Relaxed point defects in Cu4Hf3O8 (R-3m)

Each is one defect in a periodic cell, named by the atoms that it adds and removes. Nearby atoms may have rearranged, and its site needn't be the most stable one. Unless it was free, the lattice is the bulk crystal's, which may come from another functional.

Cu in place of one Hf atom (Cu25Hf17O48, charge -2, atomic moments summing to 1 μB), loosely relaxed in r2SCAN:
90
Lattice="3.2439 -9.3642 5.7246 -6.4877 -7.4914 -5.7246 6.4877 -7.4914 -5.7246" pbc="T T T"
O -0.004 -14.997 -9.627
Hf 1.632 -14.081 -8.58
O 0.003 -13.319 -7.564
O 3.24 -13.106 -7.595
O 1.847 -10.233 -7.552
O 1.428 -15.819 -7.519
O -1.84 -10.207 -7.519
Cu 3.255 -12.908 -5.804
Cu 4.891 -10.338 -5.76
Cu 1.624 -21.528 -5.729
Cu 3.249 -18.757 -5.715
Cu 1.656 -15.889 -5.692
Cu 4.82 -15.88 -5.673
Cu -3.254 -13.082 -5.725
Cu -0.007 -13.099 -5.749
Cu -1.649 -10.263 -5.694
Cu 1.622 -10.297 -5.727
Cu -3.234 -7.535 -5.714
Cu 3.25 -7.507 -5.707
Cu 0.001 -7.689 -5.649
O 3.247 -12.804 -4.033
O 5.026 -21.684 -3.936
O 1.456 -21.646 -3.912
O 0.005 -18.718 -3.906
O 3.245 -18.54 -3.906
O -1.805 -16.019 -3.909
O 1.822 -16.017 -3.887
O 4.663 -16.022 -3.868
O -3.251 -13.106 -3.905
O -0.033 -12.882 -3.937
O 6.521 -12.899 -3.922
O -5.028 -10.395 -3.898
O -1.458 -10.363 -3.867
O 1.398 -10.365 -3.903
O 5.086 -10.394 -3.937
O 0.007 -7.494 -3.857
O -3.239 -7.325 -3.896
O 3.242 -7.283 -3.892
Hf 0.033 -20.571 -2.873
Cu 3.244 -14.981 -2.867
Hf 1.665 -12.253 -2.898
Hf 4.822 -12.269 -2.886
Hf -1.614 -12.154 -2.872
Hf 8.098 -12.164 -2.852
Hf 6.457 -9.399 -2.855
Hf -1.622 -6.554 -2.866
Hf 4.864 -6.554 -2.864
Hf 1.617 -6.518 -2.875
Hf 1.672 -17.696 -2.843
Hf 4.822 -17.709 -2.833
Hf 0.029 -9.377 -2.797
O 1.825 -13.94 -1.863
O -1.786 -2.746 -1.864
O -0.031 -17.067 -1.81
O 6.523 -17.083 -1.796
O -1.798 -13.94 -1.837
O 4.666 -13.948 -1.844
O 8.295 -13.946 -1.822
O -3.243 -11.453 -1.812
O 3.246 -11.425 -1.827
O -0.002 -11.256 -1.814
O 6.483 -11.248 -1.818
O -1.437 -8.289 -1.77
O 1.463 -8.28 -1.795
O 5.033 -8.32 -1.82
O -0.003 -5.783 -1.837
O 3.248 -5.605 -1.82
O 1.786 -2.715 -1.834
O 3.244 -17.157 -1.696
Cu 1.671 -14.08 -0.058
Cu -1.618 -14.058 -0.023
Cu 4.827 -14.077 -0.039
Cu 0.002 -11.241 0
Cu 3.24 -11.214 -0.017
Cu 6.488 -11.237 0.001
Cu 1.616 -8.413 0.017
Cu 4.866 -8.434 -0.001
Cu -0.01 -5.578 -0.018
Cu 1.622 -2.806 -0.003
Cu 0.01 -0.027 0.002
O 1.439 -14.182 1.764
O 5.061 -14.146 1.788
O 0.004 -11.218 1.813
O 3.245 -11.021 1.804
O 1.801 -8.534 1.831
Hf -0.03 -13.098 2.793
Hf 4.876 -10.307 2.847
Hf 1.619 -10.318 2.867
Hf 3.245 -7.493 2.861
O 3.252 -9.368 3.907

Hf in place of one O atom (Cu24Hf19O47, charge +2), loosely relaxed in r2SCAN:
90
Lattice="3.2439 -9.3642 5.7246 -6.4877 -7.4914 -5.7246 6.4877 -7.4914 -5.7246" pbc="T T T"
O -0.091 -15.176 -9.614
Hf 1.685 -14.245 -8.791
O 0.159 -13.04 -7.819
O 1.596 -10.374 -7.788
O 3.145 -12.994 -7.739
O -1.515 -10.346 -7.68
O 1.476 -15.782 -7.587
Cu 3.098 -13.001 -5.86
Cu 0.178 -12.887 -5.907
Cu 3.406 -18.973 -5.774
Cu 1.694 -15.861 -5.778
Cu 4.729 -15.81 -5.798
Cu -1.393 -10.363 -5.802
Cu 1.52 -10.363 -5.842
Cu 4.707 -10.326 -5.667
Cu 3.07 -7.553 -5.693
Cu 2.209 -21.611 -5.646
Cu -1.616 -15.954 -5.585
O 0.035 -12.823 -4.072
O 1.751 -16.103 -3.968
O 4.588 -16.015 -3.996
O 3.222 -13.1 -3.996
O -1.417 -10.342 -3.968
O 1.436 -10.328 -3.972
O -3.122 -7.249 -3.966
O -0.033 -18.799 -3.854
O 3.185 -18.67 -3.918
O -3.209 -13.197 -3.875
O 6.471 -12.953 -3.901
O 5.011 -10.43 -3.852
O 0.033 -7.468 -3.908
O 3.274 -7.322 -3.895
O 1.549 -21.566 -3.815
O -1.776 -16.062 -3.764
O -5.077 -10.425 -3.84
Hf 3.296 -20.612 -3.206
Hf 4.917 -17.655 -2.965
Hf 3.134 -14.929 -2.907
Hf -1.6 -12.163 -2.948
Hf 4.86 -12.238 -2.856
Hf 1.603 -12.103 -2.909
Hf 4.857 -6.716 -2.894
Hf 1.516 -17.709 -2.843
Hf 6.461 -9.468 -2.803
Hf -0.021 -9.381 -2.835
Hf 1.626 -6.622 -2.81
Hf -1.567 -6.494 -2.83
Hf 3.133 -3.802 -2.801
Hf -3.079 -14.978 -2.529
O 3.206 -16.861 -1.868
O 1.692 -13.931 -1.92
O -3.228 -11.44 -1.884
O -1.469 -8.268 -1.863
O -0.034 -17.135 -1.789
O 6.364 -17.03 -1.78
O 4.591 -14.023 -1.84
O -1.622 -13.81 -1.792
O 3.233 -11.496 -1.815
O 6.462 -11.336 -1.778
O 0.003 -11.231 -1.82
O 0.051 -5.767 -1.826
O 3.282 -5.674 -1.808
O -1.911 -2.624 -1.769
O 8.318 -13.914 -1.739
O 1.422 -8.32 -1.742
O 5.104 -8.249 -1.668
O 1.842 -2.757 -1.725
Cu 1.378 -13.936 -0.094
Cu 3.365 -16.887 -0.025
Cu -0.181 -16.678 -0.034
Cu 4.813 -14.091 -0.017
Cu -0.435 -11.997 0.048
Cu 3.275 -11.308 0.016
Cu 6.303 -11.311 0.042
Cu 3.127 -5.795 0.027
Cu 0.108 -5.629 0.007
Cu -2.79 -16.12 0.108
Cu 1.715 -8.244 0.095
Cu 1.643 -2.956 0.078
Cu -1.697 -13.992 0.315
O 1.532 -14.128 1.749
O 5.116 -14.187 1.798
O 0.06 -11.024 1.8
O 3.146 -11.045 1.846
O 1.906 -8.404 1.934
Hf 0.214 -12.984 2.682
Hf 1.65 -4.772 2.827
Hf 4.761 -10.368 2.872
Hf 1.609 -10.127 2.893
O 3.251 -9.47 4.037

Hf in place of one O atom (Cu24Hf19O47, charge +4), loosely relaxed in r2SCAN:
90
Lattice="3.2439 -9.3642 5.7246 -6.4877 -7.4914 -5.7246 6.4877 -7.4914 -5.7246" pbc="T T T"
Cu -0.001 -15.101 -10.932
Hf 1.734 -14.143 -8.774
Hf 0.001 -11.251 -8.565
O 1.413 -15.728 -7.68
O 0.033 -13.159 -7.721
O 3.217 -13.107 -7.63
O -1.613 -10.321 -7.636
O 1.588 -10.297 -7.62
Cu 3.278 -18.947 -5.753
Cu 1.536 -15.819 -5.842
Cu 3.142 -13.203 -5.792
Cu 0.072 -13.084 -5.815
Cu -1.481 -10.357 -5.77
Cu 1.757 -21.552 -5.707
Cu -1.496 -15.925 -5.736
Cu 1.476 -10.333 -5.75
Cu -4.903 -10.231 -5.669
Cu 3.297 -7.568 -5.72
Cu 4.88 -10.112 -5.622
O 1.769 -16.091 -4.039
O 4.607 -16.058 -4.004
O 3.236 -13.113 -3.957
O 0.045 -12.894 -3.988
O -3.146 -7.227 -4.005
O 4.88 -21.465 -3.876
O -0.04 -18.798 -3.896
O 3.233 -18.787 -3.884
O -1.791 -16.131 -3.924
O -3.217 -13.2 -3.936
O 6.489 -12.976 -3.89
O -5.008 -10.476 -3.872
O -1.46 -10.431 -3.95
O 1.446 -10.377 -3.923
O 0.035 -7.484 -3.937
O 3.205 -7.339 -3.923
O 1.623 -21.525 -3.848
O 5.021 -10.461 -3.84
Hf 4.818 -6.706 -3.001
Hf 1.522 -17.706 -2.945
Hf 4.902 -17.664 -2.928
Hf 3.157 -14.951 -2.917
Hf -1.594 -12.219 -2.925
Hf 1.635 -12.134 -2.87
Hf 6.514 -9.505 -2.891
Hf -0.047 -9.388 -2.902
Hf -1.549 -6.53 -2.87
Hf 3.082 -3.795 -2.878
Hf -3.168 -15.035 -2.817
Hf 4.873 -12.265 -2.834
Hf 1.619 -6.647 -2.77
O 3.19 -16.892 -1.898
O 4.63 -14.064 -1.854
O 1.74 -13.97 -1.884
O -1.482 -8.293 -1.891
O 5.154 -8.255 -1.856
O 3.31 -5.667 -1.871
O 0.002 -17.138 -1.842
O 6.407 -17.077 -1.803
O -1.72 -13.978 -1.846
O 8.337 -14.021 -1.797
O -3.216 -11.521 -1.849
O 3.259 -11.535 -1.772
O -0.013 -11.251 -1.835
O 6.513 -11.311 -1.813
O 1.388 -8.377 -1.78
O 0.027 -5.807 -1.817
O 1.838 -2.759 -1.757
O -1.884 -2.669 -1.709
Cu -0.053 -16.892 -0.05
Cu 3.265 -16.896 -0.053
Cu 1.594 -13.955 -0.053
Cu -1.675 -8.377 -0.081
Cu 4.813 -14.106 -0.03
Cu -1.659 -13.951 -0.023
Cu 0.007 -11.303 0.003
Cu 6.423 -11.315 0.004
Cu 0.074 -5.757 0.027
Cu 3.259 -5.786 -0.039
Cu 3.208 -11.405 0.065
Cu 1.571 -8.359 0.05
O 5.07 -14.229 1.786
O 1.44 -14.097 1.777
O 0.002 -11.222 1.845
O 3.172 -11.108 1.895
O 1.815 -8.546 1.863
Hf 1.653 -4.796 2.845
Hf 0.155 -13.072 2.859
Hf 4.78 -10.346 2.887
Hf 1.648 -10.229 2.94
O 3.267 -9.395 4.021

Hf in place of one O atom (Cu24Hf19O47, charge +6), loosely relaxed in r2SCAN:
90
Lattice="3.2439 -9.3642 5.7246 -6.4877 -7.4914 -5.7246 6.4877 -7.4914 -5.7246" pbc="T T T"
O 0.137 -15.025 -9.562
Hf 1.764 -14.382 -8.324
Hf -0.179 -11.15 -8.347
O 0.197 -13.081 -7.714
O 1.638 -10.429 -7.713
O 3.239 -13.032 -7.599
O -1.753 -10.296 -7.52
O 1.478 -16.058 -7.44
Cu 4.709 -15.898 -5.899
Cu 3.227 -13.057 -5.764
Cu 0.238 -12.921 -5.808
Cu 1.527 -10.389 -5.789
Cu 1.88 -21.486 -5.676
Cu 3.286 -18.879 -5.681
Cu -0.013 -18.714 -5.703
Cu -1.613 -10.367 -5.678
Cu -6.33 -7.455 -5.681
Cu 1.502 -15.977 -5.637
Cu 4.897 -10.29 -5.619
O 4.479 -16.08 -4.097
O 0.167 -12.826 -3.991
O 1.43 -10.282 -3.954
O 0.06 -7.478 -3.96
O 3.274 -7.296 -3.955
O -3.333 -7.103 -3.952
O -0.049 -18.775 -3.87
O -1.781 -16.16 -3.933
O -3.138 -13.108 -3.94
O 3.303 -13.117 -3.937
O 6.64 -12.949 -3.921
O -5.007 -10.404 -3.895
O -1.47 -10.422 -3.885
O 1.682 -21.505 -3.813
O 3.119 -18.81 -3.811
O 1.628 -16.021 -3.84
O 5.032 -10.528 -3.838
Hf 4.83 -17.669 -3.043
Hf 4.853 -6.714 -2.975
Hf -1.532 -6.482 -3.043
Hf -3.087 -14.959 -2.9
Hf 3.119 -14.925 -2.862
Hf -4.734 -12.183 -2.878
Hf -1.459 -12.235 -2.906
Hf 1.77 -12.014 -2.884
Hf 6.457 -9.521 -2.891
Hf -0.076 -9.359 -2.863
Hf 1.401 -17.641 -2.79
Hf 5 -12.357 -2.84
Hf 1.626 -6.653 -2.764
Hf -2.917 -3.59 -2.626
O -1.552 -8.189 -1.971
O 6.281 -17.052 -1.857
O 3.189 -16.907 -1.895
O 4.702 -14.142 -1.889
O -1.598 -14.015 -1.907
O 1.787 -13.84 -1.855
O -0.008 -5.779 -1.887
O 3.317 -5.645 -1.89
O -0.177 -17.16 -1.765
O 8.454 -13.946 -1.761
O -3.094 -11.506 -1.768
O 3.413 -11.507 -1.798
O 6.573 -11.327 -1.798
O 0.075 -11.214 -1.816
O 1.386 -8.368 -1.782
O 5.126 -8.258 -1.809
O 1.727 -2.827 -1.835
O -1.699 -2.468 -1.671
Cu -2.191 -13.591 -0.176
Cu 3.369 -16.834 -0.068
Cu 4.849 -14.272 -0.077
Cu -0.145 -16.811 0.004
Cu 6.341 -16.822 -0.045
Cu 1.624 -13.853 -0.033
Cu 0.034 -11.348 0.026
Cu 3.251 -11.278 0.01
Cu 4.927 -8.528 -0.01
Cu 1.595 -8.26 0.029
Cu 3.193 -5.655 -0.048
Cu 0.158 -5.631 -0.038
Cu 1.583 -2.914 -0.002
O 5.045 -14.266 1.741
O 1.354 -13.983 1.779
O 3.036 -11.012 1.825
O 1.795 -8.37 1.841
O 0.002 -11.246 1.871
Hf 6.257 -13.171 2.792
Hf 4.685 -10.4 2.825
Hf 1.551 -10.046 2.852
O 3.223 -9.328 3.928

Hf in place of one O atom (Cu24Hf19O47, charge -2), loosely relaxed in r2SCAN:
90
Lattice="3.2439 -9.3642 5.7246 -6.4877 -7.4914 -5.7246 6.4877 -7.4914 -5.7246" pbc="T T T"
O -0.185 -15.113 -9.622
Hf 1.705 -14.158 -8.949
O 0.064 -13.059 -7.765
O 1.629 -10.347 -7.781
O 3.181 -13.065 -7.697
O -1.56 -10.325 -7.689
O 1.377 -15.685 -7.56
Cu 0.083 -12.907 -5.88
Cu 1.586 -10.365 -5.863
Cu 3.691 -19.477 -5.764
Cu 1.612 -15.772 -5.763
Cu 3.255 -13.071 -5.837
Cu -1.421 -10.394 -5.84
Cu 2.482 -21.537 -5.713
Cu 4.701 -10.37 -5.715
Cu 3.129 -7.53 -5.718
Cu -4.854 -10.327 -5.568
O 1.81 -16.05 -3.966
O 4.676 -16.005 -3.963
O 3.233 -13.068 -3.96
O 0.047 -12.821 -4.041
O -1.416 -10.374 -4.021
O 1.508 -10.424 -3.992
O -3.403 -13.073 -3.931
O 6.427 -12.855 -3.865
O 4.976 -10.357 -3.868
O 0.038 -7.478 -3.936
O -3.066 -7.426 -3.854
O 3.273 -7.246 -3.923
O 1.492 -21.553 -3.792
O -0.065 -18.694 -3.797
O 3.235 -18.617 -3.847
O -5.114 -10.36 -3.773
O -1.767 -16.177 -3.749
Hf 3.321 -20.634 -3.224
Hf 4.97 -17.707 -2.956
Hf 0.02 -9.393 -2.96
Hf 1.598 -17.715 -2.886
Hf 3.223 -14.926 -2.888
Hf -1.66 -12.171 -2.903
Hf 4.802 -12.122 -2.856
Hf 4.841 -6.627 -2.856
Hf -3.284 -14.976 -2.761
Hf 1.566 -12.173 -2.841
Hf 8.074 -12.181 -2.768
Hf 6.437 -9.336 -2.776
Hf -1.633 -6.561 -2.773
Hf 1.594 -6.593 -2.848
Hf -1.638 -17.709 -2.491
O -1.71 -13.972 -2.206
O 3.274 -16.817 -1.864
O 1.765 -13.994 -1.9
O -3.253 -11.423 -1.851
O -0.011 -11.191 -1.873
O 1.515 -8.363 -1.883
O 6.458 -17.086 -1.794
O 4.652 -13.945 -1.838
O 8.21 -13.949 -1.79
O -1.326 -8.374 -1.817
O 0.077 -5.846 -1.76
O 3.209 -5.617 -1.823
O -1.94 -2.749 -1.83
O 3.196 -11.481 -1.717
O 6.384 -11.232 -1.727
O 0.188 -17.167 -1.646
O 5.011 -8.222 -1.648
O 1.897 -2.759 -1.638
Cu -0.418 -16.227 -0.069
Cu 0.925 -14.08 -0.133
Cu -0.358 -12.071 -0.075
Cu 1.76 -8.457 -0.06
Cu 3.415 -16.864 -0.036
Cu -2.748 -16.134 0.021
Cu 4.848 -14.011 -0.021
Cu -1.594 -8.268 -0.03
Cu -0.094 -5.617 0.046
Cu 3.101 -5.625 -0.008
Cu 3.365 -11.272 0.134
Cu 6.176 -11.154 0.101
Cu 4.846 -8.507 0.159
Cu -1.596 -14.068 0.569
O 0.056 -11.06 1.745
O 1.628 -14.257 1.803
O 5.06 -14.143 1.792
O 1.868 -8.587 1.763
O 3.363 -11.101 1.996
Hf 0.14 -13.137 2.489
Hf 1.663 -10.344 2.842
Hf 6.374 -13.098 2.853
O 3.077 -9.379 4.021

Hf in place of one O atom (Cu24Hf19O47, charge -4), loosely relaxed in r2SCAN:
90
Lattice="3.2439 -9.3642 5.7246 -6.4877 -7.4914 -5.7246 6.4877 -7.4914 -5.7246" pbc="T T T"
O -0.244 -15.125 -9.611
O -1.729 -12.347 -9.403
Hf 1.688 -14.253 -8.898
O 2.954 -12.899 -7.94
O 0.149 -13.053 -7.817
O 1.636 -10.443 -7.849
O -1.579 -10.325 -7.781
O 1.393 -15.786 -7.651
Cu 2.11 -15.493 -5.9
Cu 3.466 -13.361 -5.86
Cu 0.152 -12.884 -5.919
Cu 1.538 -10.502 -5.918
Cu -1.37 -10.428 -5.924
Cu 4.604 -15.386 -5.769
Cu 2.136 -21.305 -5.687
Cu 3.357 -19.328 -5.737
Cu 4.739 -10.436 -5.742
Cu 0.723 -19.3 -5.574
Cu 3.115 -7.472 -5.643
O 1.796 -16.102 -4.082
O -0.02 -12.849 -4.079
O -1.4 -10.34 -4.101
O 4.776 -16.137 -3.986
O 1.476 -10.483 -4.046
O -3.382 -13.103 -3.899
O 3.193 -12.851 -3.911
O 4.938 -10.397 -3.895
O 0.033 -7.463 -3.922
O -0.107 -18.599 -3.804
O -5.141 -10.511 -3.796
O -3.057 -7.456 -3.783
O 3.27 -7.275 -3.843
O -1.521 -4.944 -3.776
O 3.273 -18.545 -3.733
O -1.694 -16.14 -3.699
O 6.397 -12.868 -3.725
Hf 3.217 -20.56 -3.249
Hf 3.271 -14.889 -3.23
Hf -1.7 -12.103 -3
Hf 0.044 -9.379 -2.978
Hf 1.574 -17.624 -2.881
Hf 4.961 -17.689 -2.847
Hf -3.171 -14.952 -2.798
Hf 1.53 -12.218 -2.818
Hf 6.431 -9.425 -2.842
Hf 1.552 -6.56 -2.814
Hf 4.752 -12.102 -2.739
Hf 4.806 -6.69 -2.745
Hf -1.714 -6.599 -2.559
Hf -1.613 -17.762 -2.512
Hf 8 -12.236 -2.505
O 1.769 -14.084 -2.055
O -1.739 -13.832 -2.002
O 3.255 -16.727 -1.867
O 8.234 -14.156 -1.872
O 4.588 -14.002 -1.918
O -3.22 -11.35 -1.922
O -0.077 -11.201 -1.886
O 1.558 -8.381 -1.912
O -1.876 -2.72 -1.855
O -1.239 -8.464 -1.789
O 3.166 -5.583 -1.805
O 6.507 -17.071 -1.705
O 6.311 -11.149 -1.661
O 0.091 -5.877 -1.655
O 1.957 -2.824 -1.68
O 0.157 -17.141 -1.588
O 3.098 -11.485 -1.625
O 5.064 -8.311 -1.593
Cu 0.788 -14.003 -0.333
Cu 4.87 -14.133 -0.113
Cu 1.906 -8.464 -0.101
Cu 3.375 -16.715 -0.033
Cu -0.48 -16.192 -0.001
Cu -0.47 -11.961 0.008
Cu 3.037 -5.611 0.013
Cu -2.881 -15.97 0.114
Cu 1.625 -3.006 0.121
Cu 3.197 -11.244 0.195
Cu 4.796 -8.452 0.205
Cu -0.218 -5.646 0.165
Cu -1.656 -13.981 0.331
O 5.046 -14.199 1.719
O 1.951 -8.579 1.733
O 0.083 -11.006 1.806
O 3.347 -11.074 2.037
Hf 0.299 -13.106 2.468
Hf 6.386 -13.073 2.66
Hf 1.668 -10.23 2.884
O 3.158 -9.337 4.061

Hf in place of one O atom (Cu24Hf19O47, charge +3, atomic moments summing to 0.7 μB), loosely relaxed in r2SCAN:
90
Lattice="3.2439 -9.3642 5.7246 -6.4877 -7.4914 -5.7246 6.4877 -7.4914 -5.7246" pbc="T T T"
O -0.068 -15.126 -9.614
Hf 1.688 -14.253 -8.727
O 0.14 -13.048 -7.778
O 1.596 -10.386 -7.769
O 3.15 -13.006 -7.712
O -1.539 -10.351 -7.671
O 1.466 -15.81 -7.576
Cu 0.175 -12.9 -5.868
Cu 3.399 -18.977 -5.759
Cu 1.661 -15.859 -5.767
Cu 4.723 -15.818 -5.806
Cu 3.102 -13.002 -5.841
Cu -1.425 -10.387 -5.79
Cu 1.517 -10.379 -5.83
Cu 2.035 -21.561 -5.66
Cu 4.735 -10.346 -5.673
Cu 3.065 -7.543 -5.705
Cu -1.597 -16.001 -5.612
O 1.742 -16.094 -3.96
O 4.585 -16.022 -4.004
O 3.236 -13.097 -3.985
O 0.053 -12.836 -4.034
O -1.426 -10.372 -3.957
O 1.433 -10.323 -3.968
O -3.152 -7.249 -3.958
O -0.033 -18.792 -3.853
O 3.19 -18.685 -3.903
O -3.193 -13.185 -3.883
O 6.504 -12.95 -3.902
O -5.057 -10.423 -3.852
O 5.019 -10.449 -3.864
O 0.024 -7.468 -3.919
O 3.27 -7.32 -3.904
O 1.571 -21.581 -3.827
O -1.76 -16.069 -3.791
Hf 3.261 -20.608 -3.126
Hf 4.901 -17.645 -2.965
Hf 3.135 -14.924 -2.91
Hf -1.576 -12.179 -2.922
Hf 1.64 -12.084 -2.905
Hf 4.84 -6.73 -2.879
Hf -1.566 -6.501 -2.855
Hf 1.508 -17.698 -2.845
Hf 4.888 -12.254 -2.849
Hf 6.46 -9.472 -2.84
Hf -0.034 -9.374 -2.843
Hf 1.619 -6.626 -2.814
Hf 3.111 -3.802 -2.816
Hf -3.086 -14.973 -2.625
O 3.207 -16.866 -1.871
O 4.612 -14.042 -1.85
O 1.71 -13.92 -1.91
O -3.208 -11.448 -1.865
O -1.481 -8.261 -1.872
O -0.038 -17.136 -1.782
O 6.37 -17.046 -1.794
O 8.339 -13.931 -1.753
O -1.653 -13.844 -1.754
O 3.269 -11.493 -1.807
O 6.485 -11.321 -1.784
O 0.016 -11.226 -1.821
O 1.415 -8.325 -1.759
O 0.038 -5.767 -1.837
O 3.278 -5.667 -1.819
O -1.872 -2.619 -1.768
O 5.101 -8.283 -1.694
O 1.824 -2.763 -1.742
Cu 1.414 -13.945 -0.095
Cu 3.362 -16.885 -0.033
Cu -0.179 -16.694 -0.025
Cu 4.835 -14.119 -0.031
Cu -0.346 -11.882 0.029
Cu 3.328 -11.278 0.02
Cu 6.301 -11.286 0.038
Cu 3.124 -5.744 0.017
Cu 0.117 -5.627 0
Cu -2.808 -16.118 0.102
Cu 1.701 -8.246 0.07
Cu 1.641 -2.975 0.064
Cu -1.727 -13.931 0.3
O 1.482 -14.116 1.739
O 5.11 -14.194 1.785
O 0.04 -11.08 1.804
O 3.151 -11.034 1.85
O 1.89 -8.412 1.902
Hf 0.213 -12.988 2.754
Hf 1.668 -4.751 2.836
Hf 4.765 -10.361 2.876
Hf 1.614 -10.122 2.88
O 3.249 -9.413 4.023

Hf in place of one O atom (Cu24Hf19O47, charge +1, atomic moments summing to 0.7 μB), loosely relaxed in r2SCAN:
90
Lattice="3.2439 -9.3642 5.7246 -6.4877 -7.4914 -5.7246 6.4877 -7.4914 -5.7246" pbc="T T T"
O -0.095 -15.167 -9.612
Hf 1.688 -14.22 -8.79
O 0.141 -13.052 -7.814
O 1.61 -10.373 -7.818
O 3.157 -13 -7.72
O -1.542 -10.349 -7.686
O 1.442 -15.759 -7.564
Cu 3.132 -13.011 -5.851
Cu 0.16 -12.875 -5.912
Cu 1.522 -10.362 -5.879
Cu 1.624 -15.827 -5.751
Cu 4.725 -15.785 -5.804
Cu -1.412 -10.394 -5.815
Cu 2.348 -21.556 -5.663
Cu 3.578 -19.3 -5.739
Cu 4.696 -10.342 -5.675
Cu 3.059 -7.55 -5.697
Cu -1.628 -15.982 -5.593
O 0.055 -12.802 -4.076
O 4.577 -16 -4.003
O 3.24 -13.087 -3.989
O -1.422 -10.366 -3.981
O 1.443 -10.311 -4.006
O 3.168 -18.616 -3.861
O 1.727 -16.084 -3.946
O -3.221 -13.184 -3.876
O 6.482 -12.927 -3.893
O 5.008 -10.427 -3.856
O 0.022 -7.456 -3.911
O -3.114 -7.279 -3.935
O 3.271 -7.314 -3.9
O 1.52 -21.587 -3.804
O -0.046 -18.786 -3.836
O -1.791 -16.098 -3.777
O -5.077 -10.407 -3.826
Hf 3.294 -20.615 -3.269
Hf 4.893 -17.66 -2.989
Hf 3.127 -14.921 -2.907
Hf -4.819 -12.241 -2.856
Hf -1.589 -12.181 -2.905
Hf 1.623 -12.076 -2.928
Hf -0.034 -9.374 -2.876
Hf 4.855 -6.695 -2.891
Hf 1.526 -17.71 -2.831
Hf 4.874 -12.227 -2.844
Hf 6.453 -9.449 -2.8
Hf 1.625 -6.621 -2.819
Hf -1.58 -6.492 -2.802
Hf 3.139 -3.806 -2.81
Hf -3.113 -14.984 -2.573
O 3.207 -16.826 -1.858
O -1.591 -13.896 -1.887
O 1.693 -13.901 -1.926
O -3.212 -11.446 -1.872
O -1.462 -8.284 -1.866
O -0.033 -17.131 -1.765
O 6.35 -17.05 -1.781
O 4.591 -14.015 -1.839
O 8.293 -13.933 -1.759
O 3.243 -11.476 -1.801
O 6.461 -11.316 -1.76
O 0.03 -11.209 -1.839
O 1.417 -8.326 -1.764
O 0.055 -5.768 -1.817
O 3.261 -5.676 -1.802
O -1.933 -2.656 -1.781
O 5.082 -8.248 -1.672
O 1.842 -2.772 -1.712
Cu 1.344 -13.965 -0.106
Cu 3.36 -16.846 -0.023
Cu -0.176 -16.602 -0.02
Cu 4.812 -14.096 -0.019
Cu -0.396 -11.988 0.025
Cu 3.3 -11.274 0.036
Cu 3.111 -5.761 0.03
Cu 0.097 -5.598 0.014
Cu -2.747 -16.11 0.113
Cu 6.272 -11.275 0.059
Cu 1.706 -8.274 0.073
Cu 1.64 -2.956 0.092
Cu -1.652 -14 0.334
O 1.522 -14.153 1.74
O 5.101 -14.185 1.795
O 0.068 -11.018 1.792
O 3.154 -11.062 1.876
O 1.885 -8.443 1.909
Hf 0.177 -12.998 2.644
Hf 4.761 -10.364 2.915
Hf 1.605 -10.146 2.912
O 3.238 -9.454 4.055

Hf in place of one O atom (Cu24Hf19O47, charge +5, atomic moments summing to 0.7 μB), loosely relaxed in r2SCAN:
90
Lattice="3.2439 -9.3642 5.7246 -6.4877 -7.4914 -5.7246 6.4877 -7.4914 -5.7246" pbc="T T T"
O 0.077 -15.037 -9.561
Hf 1.728 -14.331 -8.399
O 0.151 -13.063 -7.718
O 1.613 -10.393 -7.741
O 3.22 -13.022 -7.627
O -1.628 -10.357 -7.614
O 1.462 -15.973 -7.453
Cu 4.709 -15.905 -5.9
Cu 3.203 -13.005 -5.783
Cu 0.217 -12.896 -5.81
Cu 1.513 -10.386 -5.82
Cu 1.915 -21.488 -5.686
Cu 3.347 -18.943 -5.715
Cu -1.563 -16.024 -5.702
Cu -1.516 -10.442 -5.744
Cu -6.334 -7.444 -5.671
Cu 1.507 -15.947 -5.646
Cu 4.841 -10.31 -5.631
O 4.511 -16.03 -4.088
O 3.3 -13.102 -3.951
O 0.135 -12.841 -3.982
O 1.426 -10.278 -3.978
O 0.05 -7.468 -3.956
O -3.313 -7.145 -3.955
O -0.021 -18.789 -3.863
O 3.146 -18.715 -3.854
O -1.772 -16.094 -3.891
O -3.13 -13.149 -3.913
O 6.603 -12.937 -3.93
O -5.028 -10.382 -3.885
O -1.455 -10.447 -3.925
O 3.242 -7.314 -3.932
O 1.602 -21.57 -3.841
O 1.655 -16.065 -3.849
O 5.033 -10.503 -3.838
Hf 4.855 -17.625 -3.035
Hf -1.551 -6.485 -3.022
Hf 3.168 -20.568 -2.911
Hf 3.112 -14.919 -2.884
Hf -4.74 -12.183 -2.903
Hf -1.487 -12.238 -2.867
Hf 1.749 -12.013 -2.917
Hf 6.452 -9.512 -2.854
Hf -0.085 -9.362 -2.889
Hf 4.819 -6.722 -2.949
Hf 3.046 -3.814 -2.881
Hf 1.463 -17.68 -2.771
Hf -3.098 -14.958 -2.785
Hf 4.985 -12.336 -2.831
Hf 1.613 -6.645 -2.749
Hf -2.974 -3.602 -2.726
O -1.549 -8.209 -1.973
O 3.216 -16.877 -1.887
O 4.662 -14.111 -1.864
O 1.759 -13.839 -1.888
O -0.024 -5.778 -1.876
O 3.298 -5.661 -1.851
O -0.133 -17.174 -1.772
O 6.318 -17.043 -1.844
O 8.395 -13.92 -1.778
O -3.128 -11.469 -1.818
O 3.377 -11.494 -1.807
O 6.562 -11.327 -1.79
O 0.068 -11.207 -1.829
O 1.359 -8.364 -1.767
O 5.105 -8.266 -1.778
O 1.763 -2.786 -1.812
O -1.685 -13.944 -1.75
O -1.766 -2.526 -1.7
Cu 3.388 -16.814 -0.062
Cu 1.575 -13.88 -0.072
Cu -0.132 -16.839 -0.001
Cu 6.331 -16.83 -0.027
Cu 4.823 -14.248 -0.046
Cu -0.013 -11.358 0.009
Cu 3.253 -11.283 0.009
Cu 6.455 -11.229 0.031
Cu 3.189 -5.681 -0.014
Cu 0.155 -5.625 -0.037
Cu 1.607 -2.883 0.015
Cu 1.6 -8.262 0.051
Cu -1.967 -13.759 0.167
O 1.369 -14.013 1.745
O 5.062 -14.246 1.773
O 0.014 -11.19 1.847
O 3.076 -11.02 1.826
O 1.829 -8.391 1.867
Hf 4.74 -10.38 2.786
Hf 1.581 -10.082 2.862
O 3.251 -9.362 3.946
